Relaxed structures from a DFT study of these cases:
- SiH3Cl adsorbed on methylated amorphous SiO2 (a model of SiOCH), with 2.8 Si-CH3 and 1.4 OH per nm²
- the reaction O-H* + SiH3Cl → O-SiH3* + HCl on methylated amorphous SiO2 (a model of SiOCH), with 2.8 Si-CH3 and 1.4 OH per nm²
- the reaction O-H* + SiH3Cl → O-SiH2Cl* + H2 on methylated amorphous SiO2 (a model of SiOCH), with 2.8 Si-CH3 and 1.4 OH per nm²

They can include metastable forms and reference structures, such as a clean host or a free molecule. Learned potentials proposed many of the starting structures, and made any amorphous part.

A slab (C4H22O56Si30), relaxed in r2SCAN+rVV10 with the first 34 atoms held:
112
Lattice="12.0481 0 0 -0.1842 12.0409 0 0 0 30" pbc="T T F"
H 6.495 8.504 6
H 1.397 2.37 6.221
H 5.891 4.253 6.189
H 11.44 11.547 6.236
O 0.269 11.59 6.618
O 0.771 2.226 6.933
O 8.161 3.645 7.092
H 10.634 4.226 7.212
Si 6.606 3.958 7.436
Si 6.571 8.685 7.449
Si 0.771 0.764 7.654
O 7.192 10.182 7.744
H 2.94 4.14 7.884
Si 9.444 3.98 8.027
O 5.941 2.668 8.148
O 7.549 7.546 8.092
O 5.076 8.57 8.086
O 2.237 0.405 8.21
O 6.488 5.182 8.481
O 9.145 0.083 8.704
O 11.695 0.874 8.784
O 9.067 5.368 8.81
O 3.884 10.753 8.875
O 9.703 2.679 8.951
Si 7.654 6.183 8.968
Si 7.948 10.878 9
Si 3.326 0.06 9.346
Si 10.2 1.178 9.301
Si 4.285 9.267 9.312
O 8.806 9.659 9.647
O 2.968 8.441 9.835
O 6.863 11.426 10.101
O 5.329 9.28 10.562
O 2.308 11.819 10.685
Si 3.014 4.297 9.331
O 3.008 5.892 9.467
O 4.472 1.164 9.662
Si 5.366 2.515 9.669
O 4.383 3.747 9.99
O 1.804 3.593 10.152
O 7.309 6.464 10.516
Si 2.849 7.023 10.58
O 6.537 2.629 10.805
O 10.325 1.087 10.904
Si 9.202 9.485 11.214
O 1.407 6.789 11.288
O 11.729 3.258 11.544
O 10.677 10.039 11.489
O 4.138 7.029 11.578
Si 1.301 3.313 11.668
O 9.022 7.971 11.719
Si 7.09 11.468 11.715
Si 10.467 2.334 11.927
O 9.04 3.156 11.871
Si 4.971 8.397 11.917
Si 7.576 2.414 12.034
Si 7.679 7.092 11.951
Si 2.01 0.292 12.134
O 7.932 0.849 12.061
O 8.174 10.353 12.098
O 1.969 1.927 12.22
O 0.318 11.835 12.344
O 6.412 7.963 12.516
O 1.687 4.574 12.643
O 5.86 11.269 12.743
Si 1.156 6.12 12.752
Si 11.433 10.611 12.796
O 3.981 9.24 12.871
O 8.008 5.963 13.032
O 0.267 9.358 13.301
O 2.748 11.607 13.25
O 10.758 1.821 13.42
O 11.696 6.123 13.356
O 7.063 2.765 13.532
H 9.212 3.889 13.745
O 1.928 7.169 13.74
O 10.408 11.251 13.9
Si 3.356 10.272 13.957
Si 1.133 8.474 14.352
Si 5.957 11.254 14.409
Si 10.297 0.71 14.502
O 9.158 4.274 14.63
Si 8.499 5.771 14.576
H 7.056 9.127 14.711
H 8.273 10.394 14.72
O 8.752 1.015 14.824
O 6.204 0.738 14.923
Si 7.358 1.874 14.904
Si 11.301 6.474 14.938
O 2.269 9.489 14.88
O 9.711 6.802 14.958
C 7.27 10.142 15.05
O 4.529 10.71 14.951
H 6.223 5.475 15.425
O 0.063 7.844 15.388
H 1.265 12.029 15.545
H 11.428 4.154 15.738
C 7.094 6.06 15.723
H 6.815 7.115 15.689
O 11.136 0.902 15.859
H 0.876 5.049 16.064
C 11.834 5.113 16.054
H 7.242 10.152 16.142
Si 0.596 0.749 16.487
C 7.217 2.777 16.493
H 6.298 3.362 16.538
H 1.171 2.095 16.701
H 8.065 3.424 16.695
H 7.343 5.817 16.756
H 11.509 5.305 17.08
H 7.161 2.019 17.277
H 0.502 0.031 17.776

A slab (C4H22O56Si30), relaxed in r2SCAN+rVV10 with the first 34 atoms held:
112
Lattice="12.0481 0 0 -0.1842 12.0409 0 0 0 30" pbc="T T F"
H 6.495 8.504 6
H 1.397 2.37 6.221
H 5.891 4.253 6.189
H 11.44 11.547 6.236
O 0.269 11.59 6.618
O 0.771 2.226 6.933
O 8.161 3.645 7.092
H 10.634 4.226 7.212
Si 6.606 3.958 7.436
Si 6.571 8.685 7.449
Si 0.771 0.764 7.654
O 7.192 10.182 7.744
H 2.94 4.14 7.884
Si 9.444 3.98 8.027
O 5.941 2.668 8.148
O 7.549 7.546 8.092
O 5.076 8.57 8.086
O 2.237 0.405 8.21
O 6.488 5.182 8.481
O 9.145 0.083 8.704
O 11.695 0.874 8.784
O 9.067 5.368 8.81
O 3.884 10.753 8.875
O 9.703 2.679 8.951
Si 7.654 6.183 8.968
Si 7.948 10.878 9
Si 3.326 0.06 9.346
Si 10.2 1.178 9.301
Si 4.285 9.267 9.312
O 8.806 9.659 9.647
O 2.968 8.441 9.835
O 6.863 11.426 10.101
O 5.329 9.28 10.562
O 2.308 11.819 10.685
Si 3.016 4.299 9.33
O 3.014 5.894 9.469
O 4.473 1.164 9.661
Si 5.366 2.514 9.67
O 4.384 3.745 9.99
O 1.801 3.6 10.148
O 7.308 6.465 10.516
Si 2.85 7.024 10.581
O 6.534 2.624 10.812
O 10.327 1.088 10.903
Si 9.204 9.482 11.212
O 1.407 6.79 11.289
O 11.728 3.263 11.54
O 10.682 10.031 11.48
O 4.135 7.034 11.584
Si 1.3 3.317 11.665
O 9.021 7.969 11.719
Si 7.094 11.468 11.715
Si 10.466 2.339 11.921
O 9.038 3.159 11.863
Si 4.969 8.402 11.919
Si 7.579 2.411 12.037
Si 7.675 7.093 11.952
Si 2.008 0.294 12.133
O 7.939 0.847 12.061
O 8.178 10.352 12.096
O 1.968 1.929 12.209
O 0.317 11.835 12.345
O 6.41 7.967 12.516
O 1.689 4.574 12.643
O 5.865 11.271 12.745
Si 1.158 6.121 12.753
Si 11.434 10.604 12.788
O 3.979 9.252 12.868
O 8.001 5.965 13.036
O 0.27 9.353 13.294
O 2.738 11.618 13.262
O 10.754 1.821 13.41
O 11.699 6.122 13.358
O 7.081 2.755 13.542
H 9.206 3.892 13.737
O 1.931 7.17 13.741
O 10.401 11.241 13.884
Si 3.355 10.28 13.96
Si 1.135 8.475 14.351
Si 5.964 11.248 14.412
Si 10.315 0.701 14.492
O 9.168 4.279 14.622
Si 8.501 5.773 14.576
H 7.05 9.112 14.711
H 8.274 10.374 14.718
O 8.777 1.001 14.85
O 6.225 0.73 14.933
Si 7.381 1.862 14.914
Si 11.302 6.476 14.939
O 2.266 9.495 14.88
O 9.712 6.806 14.959
C 7.27 10.126 15.05
O 4.53 10.718 14.951
H 1.429 1.945 15.266
H 6.228 5.474 15.437
O 0.065 7.846 15.387
C 7.104 6.053 15.733
H 6.831 7.11 15.716
O 11.211 0.887 15.814
H 11.389 4.168 15.765
H 0.871 5.026 16.045
C 11.83 5.118 16.062
H 7.245 10.136 16.142
Si 0.726 1.101 16.266
H 1.217 11.827 16.363
C 7.244 2.772 16.499
H 6.338 3.376 16.538
H 8.106 3.402 16.7
H 7.363 5.796 16.76
H 11.535 5.334 17.091
H 7.169 2.017 17.286
H 0.733 1.773 17.584

A slab (C4ClH21O56Si30), relaxed in r2SCAN+rVV10 with the first 34 atoms held:
112
Lattice="12.0481 0 0 -0.1842 12.0409 0 0 0 30" pbc="T T F"
H 6.495 8.504 6
H 1.397 2.37 6.221
H 5.891 4.253 6.189
H 11.44 11.547 6.236
O 0.269 11.59 6.618
O 0.771 2.226 6.933
O 8.161 3.645 7.092
H 10.634 4.226 7.212
Si 6.606 3.958 7.436
Si 6.571 8.685 7.449
Si 0.771 0.764 7.654
O 7.192 10.182 7.744
H 2.94 4.14 7.884
Si 9.444 3.98 8.027
O 5.941 2.668 8.148
O 7.549 7.546 8.092
O 5.076 8.57 8.086
O 2.237 0.405 8.21
O 6.488 5.182 8.481
O 9.145 0.083 8.704
O 11.695 0.874 8.784
O 9.067 5.368 8.81
O 3.884 10.753 8.875
O 9.703 2.679 8.951
Si 7.654 6.183 8.968
Si 7.948 10.878 9
Si 3.326 0.06 9.346
Si 10.2 1.178 9.301
Si 4.285 9.267 9.312
O 8.806 9.659 9.647
O 2.968 8.441 9.835
O 6.863 11.426 10.101
O 5.329 9.28 10.562
O 2.308 11.819 10.685
Si 3.014 4.298 9.331
O 3.008 5.893 9.47
O 4.472 1.164 9.662
Si 5.366 2.515 9.669
O 4.383 3.746 9.989
O 1.802 3.595 10.15
O 7.307 6.463 10.516
Si 2.848 7.024 10.582
O 6.536 2.629 10.808
O 10.326 1.089 10.904
Si 9.203 9.48 11.212
O 1.407 6.794 11.293
O 11.728 3.263 11.542
O 10.685 10.022 11.475
O 4.135 7.032 11.583
Si 1.3 3.315 11.667
O 9.018 7.968 11.72
Si 7.094 11.468 11.715
Si 10.468 2.337 11.925
O 9.041 3.157 11.87
Si 4.969 8.401 11.918
Si 7.577 2.414 12.035
Si 7.674 7.091 11.953
Si 2.005 0.293 12.133
O 7.934 0.849 12.06
O 8.183 10.356 12.096
O 1.965 1.927 12.215
O 0.313 11.832 12.332
O 6.409 7.967 12.517
O 1.688 4.574 12.643
O 5.866 11.266 12.744
Si 1.157 6.121 12.756
Si 11.439 10.598 12.778
O 3.976 9.251 12.865
O 8 5.963 13.036
O 0.28 9.354 13.29
O 2.731 11.614 13.263
O 10.764 1.819 13.415
O 11.698 6.124 13.361
O 7.07 2.761 13.536
H 9.213 3.896 13.737
O 1.933 7.167 13.745
O 10.403 11.233 13.877
Si 3.355 10.278 13.958
Si 1.138 8.474 14.351
Si 5.964 11.248 14.411
Si 10.303 0.693 14.475
O 9.168 4.279 14.623
Si 8.5 5.773 14.577
H 7.044 9.113 14.723
H 8.274 10.37 14.725
O 8.766 1.005 14.821
O 6.217 0.732 14.925
Si 7.37 1.866 14.906
Si 11.3 6.481 14.942
O 2.271 9.492 14.882
O 4.529 10.716 14.949
O 9.709 6.809 14.955
C 7.268 10.129 15.055
H 6.231 5.462 15.438
O 0.061 7.855 15.385
C 7.101 6.05 15.732
H 6.818 7.104 15.707
O 11.201 0.864 15.81
H 11.434 4.166 15.761
H 0.875 5.075 16.086
C 11.832 5.131 16.07
H 7.244 10.146 16.147
H 0.631 11.067 16.4
C 7.246 2.765 16.498
H 6.331 3.354 16.555
H 8.1 3.407 16.692
H 7.36 5.803 16.762
Si 11.637 11.944 16.965
H 11.502 5.333 17.091
H 7.195 2.003 17.28
Cl 10.159 10.738 17.721
H 0.278 0.757 18.053

A slab (C4ClH21O56Si30), relaxed in r2SCAN+rVV10 with the first 34 atoms held:
112
Lattice="12.0481 0 0 -0.1842 12.0409 0 0 0 30" pbc="T T F"
H 6.495 8.504 6
H 1.397 2.37 6.221
H 5.891 4.253 6.189
H 11.44 11.547 6.236
O 0.269 11.59 6.618
O 0.771 2.226 6.933
O 8.161 3.645 7.092
H 10.634 4.226 7.212
Si 6.606 3.958 7.436
Si 6.571 8.685 7.449
Si 0.771 0.764 7.654
O 7.192 10.182 7.744
H 2.94 4.14 7.884
Si 9.444 3.98 8.027
O 5.941 2.668 8.148
O 7.549 7.546 8.092
O 5.076 8.57 8.086
O 2.237 0.405 8.21
O 6.488 5.182 8.481
O 9.145 0.083 8.704
O 11.695 0.874 8.784
O 9.067 5.368 8.81
O 3.884 10.753 8.875
O 9.703 2.679 8.951
Si 7.654 6.183 8.968
Si 7.948 10.878 9
Si 3.326 0.06 9.346
Si 10.2 1.178 9.301
Si 4.285 9.267 9.312
O 8.806 9.659 9.647
O 2.968 8.441 9.835
O 6.863 11.426 10.101
O 5.329 9.28 10.562
O 2.308 11.819 10.685
Si 3.015 4.298 9.33
O 3.01 5.892 9.467
O 4.472 1.164 9.661
Si 5.365 2.515 9.668
O 4.384 3.746 9.99
O 1.804 3.592 10.149
O 7.309 6.463 10.517
Si 2.85 7.023 10.58
O 6.536 2.626 10.806
O 10.327 1.09 10.904
Si 9.202 9.483 11.214
O 1.407 6.79 11.288
O 11.729 3.265 11.541
O 10.678 10.034 11.49
O 4.137 7.031 11.58
Si 1.302 3.314 11.666
O 9.021 7.969 11.719
Si 7.092 11.469 11.715
Si 10.465 2.341 11.921
O 9.037 3.16 11.864
Si 4.971 8.399 11.918
Si 7.576 2.414 12.033
Si 7.677 7.091 11.953
Si 2.008 0.29 12.135
O 7.935 0.849 12.061
O 8.176 10.354 12.097
O 1.963 1.925 12.217
O 0.319 11.826 12.349
O 6.411 7.964 12.516
O 1.695 4.573 12.64
O 5.863 11.271 12.744
Si 1.161 6.12 12.752
Si 11.431 10.603 12.799
O 3.981 9.245 12.87
O 8.005 5.965 13.037
O 0.252 9.349 13.319
O 2.745 11.611 13.256
O 10.753 1.827 13.412
O 11.702 6.111 13.357
O 7.066 2.763 13.532
H 9.201 3.889 13.738
O 1.932 7.173 13.736
O 10.405 11.252 13.899
Si 3.356 10.274 13.959
Si 1.132 8.469 14.364
Si 5.96 11.252 14.411
Si 10.298 0.713 14.489
O 9.153 4.269 14.625
Si 8.501 5.77 14.579
H 7.049 9.123 14.725
H 8.274 10.383 14.714
O 8.76 1.016 14.835
O 6.21 0.737 14.925
Si 7.361 1.874 14.907
Si 11.308 6.454 14.941
O 2.266 9.493 14.88
O 9.719 6.792 14.962
O 4.53 10.713 14.951
C 7.271 10.139 15.053
H 6.22 5.5 15.431
O 0.076 7.815 15.398
H 1.613 0.391 15.723
C 7.104 6.063 15.733
H 6.847 7.124 15.722
O 11.172 0.924 15.829
H 11.4 4.135 15.754
H 0.876 5.003 16.038
C 11.835 5.088 16.053
H 7.252 10.159 16.145
C 7.221 2.78 16.493
H 6.323 3.397 16.524
Si 0.448 0.434 16.63
H 8.088 3.398 16.705
H 7.355 5.796 16.76
H 11.539 5.298 17.084
H 7.127 2.025 17.277
Cl -0.035 10.583 17.347
H 0.657 1.342 17.771

A slab (C4ClH23O56Si30), relaxed in r2SCAN+rVV10 with the first 34 atoms held:
114
Lattice="12.0481 0 0 -0.1842 12.0409 0 0 0 30" pbc="T T F"
H 6.495 8.504 6
H 1.397 2.37 6.221
H 5.891 4.253 6.189
H 11.44 11.547 6.236
O 0.269 11.59 6.618
O 0.771 2.226 6.933
O 8.161 3.645 7.092
H 10.634 4.226 7.212
Si 6.606 3.958 7.436
Si 6.571 8.685 7.449
Si 0.771 0.764 7.654
O 7.192 10.182 7.744
H 2.94 4.14 7.884
Si 9.444 3.98 8.027
O 5.941 2.668 8.148
O 7.549 7.546 8.092
O 5.076 8.57 8.086
O 2.237 0.405 8.21
O 6.488 5.182 8.481
O 9.145 0.083 8.704
O 11.695 0.874 8.784
O 9.067 5.368 8.81
O 3.884 10.753 8.875
O 9.703 2.679 8.951
Si 7.654 6.183 8.968
Si 7.948 10.878 9
Si 3.326 0.06 9.346
Si 10.2 1.178 9.301
Si 4.285 9.267 9.312
O 8.806 9.659 9.647
O 2.968 8.441 9.835
O 6.863 11.426 10.101
O 5.329 9.28 10.562
O 2.308 11.819 10.685
Si 3.018 4.304 9.329
O 3.028 5.898 9.467
O 4.474 1.162 9.662
Si 5.366 2.513 9.67
O 4.38 3.741 9.993
O 1.794 3.615 10.142
O 7.302 6.462 10.516
Si 2.853 7.024 10.582
O 6.534 2.622 10.811
O 10.329 1.094 10.904
Si 9.198 9.478 11.213
O 1.413 6.778 11.29
O 11.718 3.283 11.535
O 10.677 10.021 11.483
O 4.133 7.04 11.591
Si 1.29 3.326 11.654
O 9.012 7.965 11.719
Si 7.095 11.471 11.714
Si 10.466 2.345 11.922
O 9.037 3.162 11.867
Si 4.965 8.409 11.922
Si 7.579 2.413 12.037
Si 7.667 7.09 11.953
Si 1.995 0.294 12.126
O 7.942 0.848 12.066
O 8.174 10.351 12.096
O 1.944 1.927 12.185
O 0.311 11.821 12.332
O 6.406 7.97 12.519
O 1.699 4.566 12.647
O 5.864 11.279 12.742
Si 1.175 6.119 12.761
Si 11.428 10.598 12.79
O 3.976 9.27 12.864
O 7.99 5.963 13.038
O 0.259 9.349 13.305
O 2.732 11.642 13.269
O 10.768 1.829 13.411
O 11.717 6.112 13.368
O 7.074 2.762 13.538
O 1.942 7.184 13.734
H 9.213 3.905 13.754
O 10.392 11.247 13.876
H 4.036 2.454 14
Si 3.35 10.296 13.958
Si 1.139 8.479 14.356
Si 5.969 11.249 14.408
Si 10.333 0.703 14.491
O 9.158 4.29 14.639
Si 8.498 5.79 14.579
H 7.076 9.116 14.662
H 8.278 10.395 14.748
O 6.255 0.726 14.936
O 8.802 1.058 14.863
Si 7.387 1.883 14.915
Si 11.302 6.478 14.939
O 9.716 6.826 14.929
O 2.263 9.512 14.878
O 4.526 10.741 14.946
H 1.822 2.439 15.047
C 7.268 10.12 15.041
Si 3.274 2.634 15.249
O 0.077 7.837 15.394
H 6.237 5.509 15.477
H 11.516 4.145 15.629
C 7.118 6.089 15.749
H 6.845 7.146 15.717
O 11.286 0.767 15.798
Cl 3.562 4.588 15.869
C 11.779 5.106 16.071
H 7.211 10.093 16.132
H 3.773 1.748 16.321
H 0.807 5.13 16.258
H 11.226 1.542 16.359
C 7.204 2.801 16.492
H 6.301 3.412 16.5
H 8.057 3.435 16.717
H 7.389 5.851 16.778
H 11.268 5.197 17.032
H 7.1 2.053 17.283
